Relaxed structures from a DFT study of gaseous SbF4; name: antimony tetrafluoride

They can include metastable forms and fragments. An ion may have rearranged or come apart. Learned potentials proposed many of the starting structures.

The neutral form of SbF4 (4 F and 1 Sb atoms, doublet), relaxed in ωB97X-D3(BJ):
5
pbc="F F F"
Sb 0.296 0.012 -0.221
F 0.323 -1.837 -0.755
F 0.717 1.879 -0.021
F 0.169 -0.336 1.605
F -1.505 0.282 -0.609

The cation of SbF4 (4 F and 1 Sb atoms, charge +1, singlet), relaxed in ωB97X-D3(BJ):
5
pbc="F F F"
Sb 0 0 -0.001
F 0.697 -1.413 -0.897
F 1.004 1.475 -0.319
F -0.002 -0.353 1.777
F -1.699 0.289 -0.561

The anion of SbF4 (4 F and 1 Sb atoms, charge -1, singlet), relaxed in ωB97X-D3(BJ):
5
pbc="F F F"
Sb 0.318 0.105 -0.51
F 0.053 -1.887 -0.761
F 0.298 2.005 0.197
F 0.909 -0.369 1.258
F -1.578 0.146 -0.185
